Relaxed structures from a DFT study of the etch step (*O)3Ge(OH) + HF(g) → (*O)3GeF + H2O(g) (HF replacing OH; Ge in place of the reacting Si atom) on α-cristobalite SiO2(101) with 4.9 single silanols per nm²

They can include metastable forms, forms that only their symmetry keeps from distorting, and reference structures, such as a clean host or a free molecule. Many lattices were held, and may come from another functional. Learned potentials proposed many of the starting structures, and made any amorphous part.

A slab (1 F, 1 Ge, 17 H, 64 O and 31 Si atoms), relaxed in r2SCAN+rVV10 with the first 40 atoms held:
114
Lattice="12.8567 0 0 -2.0524 12.6918 0 0 0 22.5" pbc="T T F"
H 7.08 2.814 6
H 3.353 5.987 6
H -0.375 9.16 6
H 8.755 12.333 6
H 1.73 0.184 6.474
H 10.859 3.357 6.474
H 7.132 6.53 6.474
H 3.405 9.703 6.474
O 5.86 1.102 7.332
O 2.133 4.275 7.332
O 11.262 7.448 7.332
O 7.535 10.621 7.332
Si 6.589 2.542 7.355
Si 2.862 5.715 7.355
Si -0.866 8.888 7.355
Si 8.264 12.061 7.355
Si 2.254 0.295 7.843
O 9.267 0.518 7.774
Si 11.383 3.467 7.843
O 5.539 3.691 7.774
Si 7.656 6.64 7.843
O 1.812 6.864 7.774
Si 3.929 9.813 7.843
O 10.941 10.037 7.774
O 0 2.816 7.898
O 9.129 5.989 7.898
O 5.402 9.162 7.898
O 1.675 12.335 7.898
Si 5.232 0.017 8.345
O 2.383 1.84 8.29
Si 1.505 3.19 8.345
O 11.512 5.013 8.29
Si 10.634 6.363 8.345
O 7.785 8.186 8.29
Si 6.907 9.536 8.345
O 4.058 11.358 8.29
O 7.806 2.577 8.414
O 4.078 5.75 8.414
O 0.351 8.923 8.414
O 9.481 12.096 8.414
Si 9.108 1.721 8.847
O 10.409 2.677 8.866
Si 5.378 4.892 8.856
O 6.679 5.849 8.864
Si 1.648 8.064 8.851
O 2.955 9.017 8.868
Si 10.778 11.237 8.853
O -0.773 12.19 8.865
O 5.262 0.621 9.845
O 1.549 3.858 9.811
O 10.664 7.025 9.814
O 6.908 10.156 9.837
O 8.933 1.143 10.35
O 1.429 7.482 10.341
O 10.552 10.672 10.347
O 5.2 4.312 10.355
O 0.156 2.158 11.211
O 9.138 5.422 11.209
Si 4.54 0.404 11.271
Si 0.889 3.601 11.255
Si 9.978 6.805 11.252
O 5.52 8.465 11.306
Si 6.263 9.904 11.291
O 1.722 11.674 11.272
O 3.512 1.623 11.538
O -0.165 4.779 11.585
O 8.994 8.038 11.586
O 5.181 11.074 11.607
Si 9.485 1.436 11.847
Si 5.68 4.487 11.895
Si 1.915 7.673 11.873
Si 11.075 10.864 11.87
O -0.329 10.192 12.038
O 10.938 0.79 12.089
O 9.614 3.015 12.146
O 7.166 3.896 12.124
O 3.387 7.039 12.068
O -1.611 12.427 12.246
Si 8.703 4.337 12.338
O 5.766 6.046 12.311
O 2.05 9.23 12.273
Si 12.491 1.128 12.354
O 2.047 3.646 12.386
O 11.135 6.771 12.382
Si 4.918 7.415 12.391
O 7.427 9.995 12.407
Si 1.197 10.604 12.386
O 5.642 0.513 12.469
Si 3.334 2.721 12.722
Si -0.406 5.898 12.735
O 4.643 3.666 12.828
O 0.872 6.886 12.83
Si 8.753 9.131 12.761
Ge 5.065 12.354 12.767
O 8.452 0.743 12.886
O 10.019 10.131 12.854
O -0.144 1.819 13.813
O 8.938 4.985 13.813
O 1.383 11.264 13.846
O 4.99 8.068 13.885
O 2.96 1.968 14.117
H 9.848 4.946 14.144
O -0.772 5.168 14.144
H 0.761 1.77 14.159
O 8.404 8.391 14.165
H 3.35 1.099 14.279
H -0.385 4.3 14.311
H 8.784 7.521 14.328
H 5.871 8.21 14.258
F 4.959 11.681 14.347
H 1.937 10.723 14.472
H 3.505 9.14 14.842
O 3.066 9.842 15.35
H 3.765 10.5 15.451

A slab (1 F, 1 Ge, 17 H, 64 O and 31 Si atoms), relaxed in r2SCAN+rVV10 with the first 40 atoms held:
114
Lattice="12.8567 0 0 -2.0524 12.6918 0 0 0 22.5" pbc="T T F"
H 7.08 2.814 6
H 3.353 5.987 6
H -0.375 9.16 6
H 8.755 12.333 6
H 1.73 0.184 6.474
H 10.859 3.357 6.474
H 7.132 6.53 6.474
H 3.405 9.703 6.474
O 5.86 1.102 7.332
O 2.133 4.275 7.332
O 11.262 7.448 7.332
O 7.535 10.621 7.332
Si 6.589 2.542 7.355
Si 2.862 5.715 7.355
Si -0.866 8.888 7.355
Si 8.264 12.061 7.355
Si 2.254 0.295 7.843
O 9.267 0.518 7.774
Si 11.383 3.467 7.843
O 5.539 3.691 7.774
Si 7.656 6.64 7.843
O 1.812 6.864 7.774
Si 3.929 9.813 7.843
O 10.941 10.037 7.774
O 0 2.816 7.898
O 9.129 5.989 7.898
O 5.402 9.162 7.898
O 1.675 12.335 7.898
Si 5.232 0.017 8.345
O 2.383 1.84 8.29
Si 1.505 3.19 8.345
O 11.512 5.013 8.29
Si 10.634 6.363 8.345
O 7.785 8.186 8.29
Si 6.907 9.536 8.345
O 4.058 11.358 8.29
O 7.806 2.577 8.414
O 4.078 5.75 8.414
O 0.351 8.923 8.414
O 9.481 12.096 8.414
Si 10.773 11.236 8.848
Si 9.107 1.718 8.852
O 10.409 2.674 8.867
Si 5.38 4.895 8.855
O 6.682 5.849 8.864
Si 1.65 8.065 8.856
O 2.954 9.022 8.865
O -0.772 12.185 8.869
O 1.551 3.843 9.82
O 10.667 7.023 9.815
O 6.946 10.181 9.82
O 5.231 0.609 9.851
O 10.498 10.654 10.325
O 8.923 1.142 10.357
O 5.21 4.332 10.361
O 1.466 7.496 10.357
O 0.178 2.133 11.229
O 9.21 5.36 11.211
O 5.541 8.445 11.198
Si 6.277 9.885 11.25
Si 4.56 0.425 11.308
Si 0.902 3.58 11.27
Si 10.002 6.771 11.256
O 1.762 11.689 11.402
O 3.544 1.646 11.595
O -0.154 4.757 11.603
O 8.98 7.972 11.604
O 5.177 11.036 11.566
Si 11.058 10.818 11.834
Si 9.489 1.383 11.86
Si 5.706 4.519 11.894
Si 1.944 7.694 11.895
O -0.347 10.124 11.908
O 10.954 0.752 12.058
O 7.184 3.911 12.12
O 3.428 7.095 12.113
O 9.599 2.953 12.209
O -1.604 12.375 12.219
Si 12.506 1.078 12.347
O 5.803 6.077 12.315
O 2.041 9.25 12.313
O 2.051 3.633 12.41
Si 8.729 4.307 12.353
O 11.167 6.772 12.378
Si 4.974 7.46 12.365
O 7.422 9.96 12.389
Si 1.121 10.581 12.41
O 5.716 0.554 12.451
Si -0.378 5.895 12.739
Si 3.369 2.762 12.767
O 4.668 3.721 12.838
O 0.909 6.869 12.831
Si 8.744 9.092 12.753
O 10.02 10.08 12.837
Ge 5.072 12.284 12.763
O 8.495 0.63 12.902
O -0.143 1.732 13.823
O 8.96 4.981 13.818
O 5.175 8.222 13.798
O 0.963 11.122 13.912
H 0.741 1.635 14.207
O 3.045 2.072 14.2
H 9.87 4.943 14.152
O -0.755 5.19 14.159
H 6.074 8.186 14.159
O 8.371 8.374 14.165
H 8.766 7.514 14.35
H 4.796 10.563 14.306
O 4.773 11.534 14.346
H -0.316 4.36 14.377
H 1.619 11.637 14.405
H 3.712 1.509 14.616
H 3.567 12.182 15.022
F 2.743 12.614 15.32

A slab (1 F, 1 Ge, 17 H, 64 O and 31 Si atoms), relaxed in r2SCAN+rVV10 with the first 40 atoms held:
114
Lattice="12.8567 0 0 -2.0524 12.6918 0 0 0 22.5" pbc="T T F"
H 7.08 2.814 6
H 3.353 5.987 6
H -0.375 9.16 6
H 8.755 12.333 6
H 1.73 0.184 6.474
H 10.859 3.357 6.474
H 7.132 6.53 6.474
H 3.405 9.703 6.474
O 5.86 1.102 7.332
O 2.133 4.275 7.332
O 11.262 7.448 7.332
O 7.535 10.621 7.332
Si 6.589 2.542 7.355
Si 2.862 5.715 7.355
Si -0.866 8.888 7.355
Si 8.264 12.061 7.355
Si 2.254 0.295 7.843
O 9.267 0.518 7.774
Si 11.383 3.467 7.843
O 5.539 3.691 7.774
Si 7.656 6.64 7.843
O 1.812 6.864 7.774
Si 3.929 9.813 7.843
O 10.941 10.037 7.774
O 0 2.816 7.898
O 9.129 5.989 7.898
O 5.402 9.162 7.898
O 1.675 12.335 7.898
Si 5.232 0.017 8.345
O 2.383 1.84 8.29
Si 1.505 3.19 8.345
O 11.512 5.013 8.29
Si 10.634 6.363 8.345
O 7.785 8.186 8.29
Si 6.907 9.536 8.345
O 4.058 11.358 8.29
O 7.806 2.577 8.414
O 4.078 5.75 8.414
O 0.351 8.923 8.414
O 9.481 12.096 8.414
Si 9.108 1.72 8.847
Si 10.779 11.239 8.848
O 10.409 2.676 8.866
Si 5.377 4.891 8.855
O 6.68 5.847 8.865
Si 1.648 8.064 8.85
O 2.953 9.019 8.868
O -0.772 12.192 8.865
O 5.271 0.62 9.847
O 1.56 3.87 9.805
O 10.64 7.023 9.819
O 6.919 10.143 9.842
O 8.939 1.131 10.347
O 5.189 4.3 10.347
O 1.424 7.483 10.339
O 10.564 10.669 10.34
O 0.18 2.164 11.194
Si 0.907 3.608 11.25
Si 4.569 0.392 11.28
O 9.161 5.423 11.263
Si 9.989 6.814 11.28
O 5.531 8.447 11.313
Si 6.284 9.877 11.3
O 1.758 11.657 11.276
O 3.534 1.597 11.568
O -0.149 4.776 11.591
O 9.008 8.044 11.64
O 5.199 11.053 11.61
Si 9.519 1.423 11.833
Si 5.7 4.468 11.878
Si 1.941 7.648 11.864
Si -1.751 10.874 11.852
O 3.411 7.005 12.021
O -0.305 10.179 12.014
O 10.974 0.774 12.06
O 9.636 2.998 12.134
O 7.179 3.847 12.067
O -1.553 12.438 12.212
Si 12.524 1.125 12.331
Si 8.703 4.307 12.347
O 5.801 6.023 12.292
O 2.08 9.208 12.278
O 2.071 3.644 12.376
O 11.177 6.785 12.376
Si 4.938 7.383 12.395
O 7.442 9.979 12.424
Si 1.22 10.574 12.363
O 5.676 0.481 12.477
Si 3.353 2.722 12.727
Si -0.383 5.897 12.743
O 4.669 3.653 12.827
O 0.908 6.871 12.836
Si 8.798 9.16 12.804
Ge 5.106 12.334 12.772
O 8.511 0.708 12.889
O 10.048 10.181 12.852
O -0.125 1.807 13.796
O 1.386 11.25 13.832
O 8.837 4.88 13.855
O 5.129 7.955 13.895
H 0.782 1.779 14.139
O 2.965 1.995 14.135
H 9.727 5.065 14.184
O -0.736 5.17 14.154
H 3.384 1.148 14.326
H -0.413 4.271 14.284
H 4.444 8.499 14.312
O 8.673 8.52 14.281
O 4.986 11.668 14.421
H 7.933 7.929 14.453
H 1.874 10.717 14.478
H 4.075 10.58 14.842
H 5.852 11.642 14.849
F 3.458 9.851 15.071

A slab (1 F, 1 Ge, 17 H, 64 O and 31 Si atoms), relaxed in r2SCAN+rVV10 with the first 40 atoms held:
114
Lattice="12.8567 0 0 -2.0524 12.6918 0 0 0 22.5" pbc="T T F"
H 7.08 2.814 6
H 3.353 5.987 6
H -0.375 9.16 6
H 8.755 12.333 6
H 1.73 0.184 6.474
H 10.859 3.357 6.474
H 7.132 6.53 6.474
H 3.405 9.703 6.474
O 5.86 1.102 7.332
O 2.133 4.275 7.332
O 11.262 7.448 7.332
O 7.535 10.621 7.332
Si 6.589 2.542 7.355
Si 2.862 5.715 7.355
Si -0.866 8.888 7.355
Si 8.264 12.061 7.355
Si 2.254 0.295 7.843
O 9.267 0.518 7.774
Si 11.383 3.467 7.843
O 5.539 3.691 7.774
Si 7.656 6.64 7.843
O 1.812 6.864 7.774
Si 3.929 9.813 7.843
O 10.941 10.037 7.774
O 0 2.816 7.898
O 9.129 5.989 7.898
O 5.402 9.162 7.898
O 1.675 12.335 7.898
Si 5.232 0.017 8.345
O 2.383 1.84 8.29
Si 1.505 3.19 8.345
O 11.512 5.013 8.29
Si 10.634 6.363 8.345
O 7.785 8.186 8.29
Si 6.907 9.536 8.345
O 4.058 11.358 8.29
O 7.806 2.577 8.414
O 4.078 5.75 8.414
O 0.351 8.923 8.414
O 9.481 12.096 8.414
Si 10.776 11.237 8.848
Si 9.106 1.719 8.856
O 10.409 2.675 8.866
Si 5.379 4.894 8.855
O 6.681 5.849 8.864
Si 1.65 8.065 8.852
O 2.953 9.021 8.867
O -0.772 12.187 8.868
O 5.235 0.635 9.836
O 1.549 3.844 9.818
O 10.673 7.022 9.814
O 6.923 10.179 9.826
O 1.452 7.486 10.348
O 10.532 10.656 10.335
O 8.931 1.148 10.364
O 5.201 4.326 10.357
O 0.164 2.137 11.224
O 9.196 5.365 11.2
O 5.524 8.453 11.22
Si 4.551 0.443 11.285
Si 0.896 3.581 11.265
Si 9.997 6.771 11.25
Si 6.262 9.895 11.266
O 1.754 11.695 11.32
O 3.516 1.647 11.574
O -0.16 4.761 11.59
O 8.981 7.979 11.587
O 5.173 11.046 11.608
Si 9.473 1.395 11.876
Si 5.689 4.51 11.892
Si 1.934 7.677 11.882
Si 11.055 10.834 11.854
O -0.342 10.16 12.002
O 10.94 0.771 12.097
O 7.172 3.909 12.115
O 3.414 7.077 12.101
O 9.589 2.968 12.22
O -1.623 12.39 12.245
Si 8.712 4.318 12.347
O 5.791 6.07 12.309
O 2.037 9.239 12.288
O 5.697 0.576 12.426
Si 12.494 1.102 12.362
O 2.04 3.635 12.408
O 11.156 6.766 12.38
Si 4.958 7.449 12.369
O 7.423 9.956 12.392
Si 1.171 10.602 12.362
Si -0.387 5.888 12.735
Si 8.741 9.084 12.749
Si 3.351 2.748 12.765
O 4.651 3.709 12.832
O 0.892 6.876 12.829
O 10.014 10.08 12.842
Ge 5.039 12.306 12.799
O 8.469 0.651 12.909
O -0.123 1.771 13.827
O 8.935 5.017 13.805
O 5.129 8.185 13.817
O 1.317 11.305 13.816
H 0.785 1.723 14.166
O 3.013 2.048 14.183
H 9.837 4.959 14.155
O -0.751 5.174 14.153
H 6.026 8.183 14.182
O 8.395 8.342 14.155
H -0.346 4.318 14.336
H 8.712 7.437 14.269
H 4.644 10.662 14.369
O 4.712 11.628 14.396
H 3.667 1.456 14.598
H 1.009 10.855 14.606
H 3.469 12.524 15.113
F 4.925 0.458 15.511

A slab (1 F, 1 Ge, 17 H, 64 O and 31 Si atoms), relaxed in r2SCAN+rVV10 with the first 40 atoms held:
114
Lattice="12.8567 0 0 -2.0524 12.6918 0 0 0 22.5" pbc="T T F"
H 7.08 2.814 6
H 3.353 5.987 6
H -0.375 9.16 6
H 8.755 12.333 6
H 1.73 0.184 6.474
H 10.859 3.357 6.474
H 7.132 6.53 6.474
H 3.405 9.703 6.474
O 5.86 1.102 7.332
O 2.133 4.275 7.332
O 11.262 7.448 7.332
O 7.535 10.621 7.332
Si 6.589 2.542 7.355
Si 2.862 5.715 7.355
Si -0.866 8.888 7.355
Si 8.264 12.061 7.355
Si 2.254 0.295 7.843
O 9.267 0.518 7.774
Si 11.383 3.467 7.843
O 5.539 3.691 7.774
Si 7.656 6.64 7.843
O 1.812 6.864 7.774
Si 3.929 9.813 7.843
O 10.941 10.037 7.774
O 0 2.816 7.898
O 9.129 5.989 7.898
O 5.402 9.162 7.898
O 1.675 12.335 7.898
Si 5.232 0.017 8.345
O 2.383 1.84 8.29
Si 1.505 3.19 8.345
O 11.512 5.013 8.29
Si 10.634 6.363 8.345
O 7.785 8.186 8.29
Si 6.907 9.536 8.345
O 4.058 11.358 8.29
O 7.806 2.577 8.414
O 4.078 5.75 8.414
O 0.351 8.923 8.414
O 9.481 12.096 8.414
Si 10.773 11.236 8.848
Si 9.107 1.718 8.853
O 10.409 2.675 8.867
Si 5.38 4.895 8.855
O 6.682 5.849 8.864
Si 1.65 8.066 8.856
O 2.954 9.021 8.865
O -0.773 12.184 8.869
O 1.55 3.84 9.822
O 10.667 7.023 9.815
O 6.95 10.18 9.82
O 5.235 0.607 9.852
O 10.493 10.652 10.324
O 8.924 1.142 10.357
O 5.209 4.333 10.361
O 1.465 7.498 10.358
O 0.172 2.131 11.23
O 9.21 5.358 11.209
O 5.54 8.442 11.194
Si 6.276 9.882 11.247
Si 4.559 0.417 11.306
Si 0.901 3.575 11.272
Si 10.001 6.77 11.256
O 1.755 11.683 11.385
O 3.546 1.641 11.595
O -0.152 4.755 11.605
O 8.978 7.969 11.604
O 5.177 11.034 11.557
Si 11.053 10.815 11.832
Si 9.485 1.382 11.862
Si 5.704 4.519 11.894
Si 1.942 7.695 11.897
O -0.352 10.121 11.904
O 10.949 0.75 12.064
O 7.183 3.912 12.119
O 3.427 7.098 12.115
O 9.597 2.952 12.211
O -1.608 12.372 12.217
Si 12.502 1.076 12.349
O 5.8 6.077 12.318
O 2.037 9.251 12.316
O 2.051 3.624 12.413
Si 8.728 4.307 12.352
O 11.166 6.769 12.378
Si 4.973 7.461 12.364
O 7.419 9.957 12.389
Si 1.115 10.582 12.403
O 5.706 0.532 12.46
Si -0.378 5.893 12.74
Si 3.37 2.755 12.767
O 4.666 3.718 12.837
O 0.908 6.869 12.831
Si 8.741 9.089 12.753
O 10.017 10.077 12.837
Ge 5.073 12.274 12.763
O 8.486 0.632 12.9
O -0.141 1.728 13.824
O 8.958 4.984 13.816
O 5.178 8.228 13.794
O 0.954 11.137 13.899
H 0.742 1.628 14.207
O 3.051 2.064 14.2
H 9.867 4.945 14.151
O -0.755 5.189 14.161
H 6.077 8.188 14.156
O 8.367 8.371 14.165
H 8.763 7.511 14.35
H 4.822 10.534 14.287
O 4.799 11.505 14.342
H -0.317 4.359 14.379
H 1.628 11.615 14.405
H 3.716 1.495 14.611
H 3.59 12.133 15.031
F 2.764 12.555 15.335

A slab (1 F, 1 Ge, 15 H, 63 O and 31 Si atoms), relaxed in r2SCAN+rVV10 with the first 40 atoms held:
111
Lattice="12.8567 0 0 -2.0524 12.6918 0 0 0 22.5" pbc="T T F"
H 7.08 2.814 6
H 3.353 5.987 6
H -0.375 9.16 6
H 8.755 12.333 6
H 1.73 0.184 6.474
H 10.859 3.357 6.474
H 7.132 6.53 6.474
H 3.405 9.703 6.474
O 5.86 1.102 7.332
O 2.133 4.275 7.332
O 11.262 7.448 7.332
O 7.535 10.621 7.332
Si 6.589 2.542 7.355
Si 2.862 5.715 7.355
Si -0.866 8.888 7.355
Si 8.264 12.061 7.355
Si 2.254 0.295 7.843
O 9.267 0.518 7.774
Si 11.383 3.467 7.843
O 5.539 3.691 7.774
Si 7.656 6.64 7.843
O 1.812 6.864 7.774
Si 3.929 9.813 7.843
O 10.941 10.037 7.774
O 0 2.816 7.898
O 9.129 5.989 7.898
O 5.402 9.162 7.898
O 1.675 12.335 7.898
Si 5.232 0.017 8.345
O 2.383 1.84 8.29
Si 1.505 3.19 8.345
O 11.512 5.013 8.29
Si 10.634 6.363 8.345
O 7.785 8.186 8.29
Si 6.907 9.536 8.345
O 4.058 11.358 8.29
O 7.806 2.577 8.414
O 4.078 5.75 8.414
O 0.351 8.923 8.414
O 9.481 12.096 8.414
Si 10.778 11.239 8.846
Si 9.107 1.719 8.852
O 10.408 2.674 8.865
Si 5.377 4.892 8.854
O 6.68 5.847 8.865
Si 1.649 8.066 8.852
O 2.955 9.02 8.868
O -0.771 12.189 8.866
O 5.263 0.623 9.845
O 1.555 3.862 9.808
O 10.639 7.016 9.822
O 6.941 10.154 9.833
O 5.18 4.31 10.349
O 10.551 10.663 10.334
O 8.932 1.132 10.353
O 1.433 7.506 10.352
O 0.163 2.157 11.197
Si 4.571 0.405 11.283
Si 0.894 3.599 11.25
O 9.176 5.403 11.271
Si 9.99 6.802 11.284
O 5.522 8.457 11.271
Si 6.289 9.883 11.278
O 1.773 11.66 11.296
O 3.525 1.602 11.566
O -0.157 4.774 11.587
O 9 8.026 11.642
O 5.198 11.054 11.567
Si 11.085 10.865 11.845
Si 9.492 1.403 11.853
Si 5.688 4.474 11.881
Si 1.939 7.663 11.882
O 3.417 7.042 12.043
O -0.32 10.169 11.998
O 10.955 0.765 12.07
O 7.166 3.857 12.065
O 9.609 2.977 12.167
O -1.573 12.428 12.21
Si 12.505 1.117 12.334
O 5.782 6.028 12.308
O 2.053 9.219 12.332
O 2.054 3.638 12.38
Si 8.692 4.3 12.36
O 11.179 6.785 12.38
Si 4.955 7.408 12.377
O 7.43 9.959 12.416
Si 1.194 10.589 12.362
O 5.681 0.506 12.47
Si 3.343 2.725 12.727
Si -0.383 5.891 12.744
O 4.655 3.66 12.826
O 0.909 6.865 12.839
Si 8.785 9.144 12.806
O 10.04 10.162 12.848
Ge 5.083 12.302 12.76
O 8.483 0.674 12.899
O -0.13 1.797 13.798
O 1.33 11.33 13.81
O 8.811 4.887 13.863
O 5.195 7.996 13.873
H 0.78 1.771 14.133
O 2.962 1.997 14.136
H 4.915 8.892 14.085
H 9.695 5.07 14.206
O -0.728 5.165 14.156
H 3.414 1.169 14.336
H -0.41 4.264 14.287
O 8.662 8.503 14.28
F 4.908 11.504 14.272
H 7.886 7.965 14.471
H 1.19 10.801 14.599

A slab (1 F, 1 Ge, 15 H, 63 O and 31 Si atoms), relaxed in r2SCAN+rVV10 with the first 40 atoms held:
111
Lattice="12.8567 0 0 -2.0524 12.6918 0 0 0 22.5" pbc="T T F"
H 7.08 2.814 6
H 3.353 5.987 6
H -0.375 9.16 6
H 8.755 12.333 6
H 1.73 0.184 6.474
H 10.859 3.357 6.474
H 7.132 6.53 6.474
H 3.405 9.703 6.474
O 5.86 1.102 7.332
O 2.133 4.275 7.332
O 11.262 7.448 7.332
O 7.535 10.621 7.332
Si 6.589 2.542 7.355
Si 2.862 5.715 7.355
Si -0.866 8.888 7.355
Si 8.264 12.061 7.355
Si 2.254 0.295 7.843
O 9.267 0.518 7.774
Si 11.383 3.467 7.843
O 5.539 3.691 7.774
Si 7.656 6.64 7.843
O 1.812 6.864 7.774
Si 3.929 9.813 7.843
O 10.941 10.037 7.774
O 0 2.816 7.898
O 9.129 5.989 7.898
O 5.402 9.162 7.898
O 1.675 12.335 7.898
Si 5.232 0.017 8.345
O 2.383 1.84 8.29
Si 1.505 3.19 8.345
O 11.512 5.013 8.29
Si 10.634 6.363 8.345
O 7.785 8.186 8.29
Si 6.907 9.536 8.345
O 4.058 11.358 8.29
O 7.806 2.577 8.414
O 4.078 5.75 8.414
O 0.351 8.923 8.414
O 9.481 12.096 8.414
Si 10.777 11.238 8.85
Si 9.107 1.72 8.851
O 10.409 2.676 8.865
Si 5.378 4.891 8.854
O 6.68 5.848 8.864
Si 1.649 8.065 8.854
O 2.954 9.02 8.867
O -0.772 12.189 8.866
O 5.256 0.625 9.843
O 1.545 3.857 9.812
O 10.668 7.025 9.814
O 6.912 10.161 9.834
O 5.197 4.298 10.346
O 10.546 10.666 10.341
O 8.931 1.147 10.356
O 1.439 7.5 10.352
O 0.157 2.154 11.215
O 9.159 5.401 11.203
Si 4.545 0.42 11.274
Si 0.885 3.599 11.254
Si 9.982 6.795 11.25
O 5.513 8.471 11.285
Si 6.258 9.906 11.286
O 1.723 11.687 11.285
O 3.51 1.632 11.543
O -0.17 4.776 11.586
O 8.987 8.018 11.587
O 5.185 11.084 11.597
Si 9.475 1.421 11.86
Si 5.684 4.492 11.882
Si 1.929 7.676 11.887
Si 11.062 10.857 11.863
O -0.339 10.181 12.027
O 10.935 0.783 12.093
O 7.167 3.893 12.111
O 3.4 7.053 12.081
O 9.606 2.999 12.174
O -1.614 12.418 12.24
Si 8.702 4.33 12.336
O 5.779 6.052 12.273
O 2.036 9.236 12.309
Si 12.488 1.121 12.354
O 2.043 3.654 12.386
O 11.14 6.774 12.38
Si 4.939 7.427 12.396
O 7.425 9.982 12.404
Si 1.183 10.604 12.363
O 5.647 0.527 12.466
Si 3.337 2.74 12.72
Si -0.402 5.899 12.734
O 4.646 3.681 12.823
O 0.878 6.883 12.832
Si 8.747 9.115 12.759
O 10.014 10.119 12.849
Ge 5.051 12.335 12.791
O 8.451 0.716 12.898
O -0.137 1.804 13.815
O 8.925 5.001 13.805
O 1.343 11.335 13.812
O 5.048 8.056 13.88
H 0.774 1.77 14.146
O 2.962 2 14.123
H 9.83 4.952 14.148
O -0.766 5.174 14.147
H 5.922 8.245 14.24
O 8.428 8.376 14.17
H 3.411 1.168 14.317
H -0.378 4.307 14.316
H 8.726 7.465 14.28
F 4.875 11.637 14.341
H 1.503 10.779 14.58

A slab (1 F, 1 Ge, 15 H, 63 O and 31 Si atoms), relaxed in r2SCAN+rVV10 with the first 40 atoms held:
111
Lattice="12.8567 0 0 -2.0524 12.6918 0 0 0 22.5" pbc="T T F"
H 7.08 2.814 6
H 3.353 5.987 6
H -0.375 9.16 6
H 8.755 12.333 6
H 1.73 0.184 6.474
H 10.859 3.357 6.474
H 7.132 6.53 6.474
H 3.405 9.703 6.474
O 5.86 1.102 7.332
O 2.133 4.275 7.332
O 11.262 7.448 7.332
O 7.535 10.621 7.332
Si 6.589 2.542 7.355
Si 2.862 5.715 7.355
Si -0.866 8.888 7.355
Si 8.264 12.061 7.355
Si 2.254 0.294 7.843
O 9.266 0.518 7.774
Si 11.383 3.467 7.843
O 5.539 3.691 7.774
Si 7.656 6.64 7.843
O 1.812 6.864 7.774
Si 3.929 9.813 7.843
O 10.942 10.037 7.774
O 0 2.816 7.898
O 9.129 5.989 7.898
O 5.402 9.162 7.898
O 1.675 12.335 7.898
Si 5.232 0.017 8.345
O 2.383 1.84 8.29
Si 1.505 3.19 8.345
O 11.512 5.013 8.29
Si 10.634 6.363 8.345
O 7.785 8.186 8.29
Si 6.907 9.536 8.345
O 4.058 11.358 8.29
O 7.806 2.577 8.414
O 4.078 5.75 8.414
O 0.351 8.923 8.414
O 9.48 12.096 8.414
Si 9.107 1.72 8.852
O 10.409 2.675 8.866
Si 5.378 4.892 8.854
O 6.679 5.849 8.865
Si 1.65 8.065 8.853
O 2.954 9.02 8.868
Si 10.777 11.238 8.85
O -0.772 12.19 8.867
O 5.258 0.628 9.842
O 1.545 3.858 9.812
O 10.665 7.026 9.814
O 6.912 10.163 9.833
O 5.198 4.299 10.347
O 10.55 10.665 10.342
O 8.931 1.146 10.356
O 1.442 7.499 10.352
O 0.145 2.168 11.22
O 9.153 5.412 11.212
Si 4.544 0.427 11.272
Si 0.882 3.608 11.255
Si 9.98 6.804 11.252
O 5.515 8.479 11.294
Si 6.259 9.915 11.286
O 1.717 11.697 11.281
O 3.511 1.642 11.539
O -0.166 4.792 11.584
O 8.988 8.032 11.586
O 5.186 11.095 11.591
Si 9.473 1.426 11.861
Si 5.684 4.496 11.883
Si 1.931 7.683 11.886
Si 11.064 10.865 11.864
O -0.336 10.193 12.038
O 10.931 0.786 12.099
O 7.166 3.896 12.118
O 3.401 7.059 12.087
O 9.606 3.005 12.167
O -1.615 12.428 12.233
Si 8.702 4.334 12.341
O 5.78 6.057 12.271
O 2.042 9.245 12.299
Si 12.483 1.128 12.357
O 2.04 3.659 12.388
O 11.139 6.785 12.381
Si 4.94 7.431 12.401
O 7.427 9.999 12.402
Si 1.188 10.612 12.364
O 5.643 0.531 12.466
Si 3.335 2.746 12.719
Si -0.402 5.912 12.734
O 4.643 3.689 12.825
O 0.878 6.897 12.835
Si 8.746 9.128 12.758
Ge 5.05 12.342 12.788
O 8.446 0.726 12.9
O 10.016 10.128 12.851
O -0.14 1.802 13.822
O 8.929 4.994 13.813
O 1.359 11.328 13.82
O 5.051 8.057 13.887
H 0.773 1.768 14.149
O 2.962 2 14.12
H 9.837 4.955 14.149
O -0.769 5.187 14.147
H 5.928 8.254 14.237
O 8.414 8.39 14.165
H 3.408 1.166 14.31
H -0.363 4.332 14.331
H 8.736 7.49 14.293
F 4.868 11.637 14.334
H 1.67 10.783 14.549
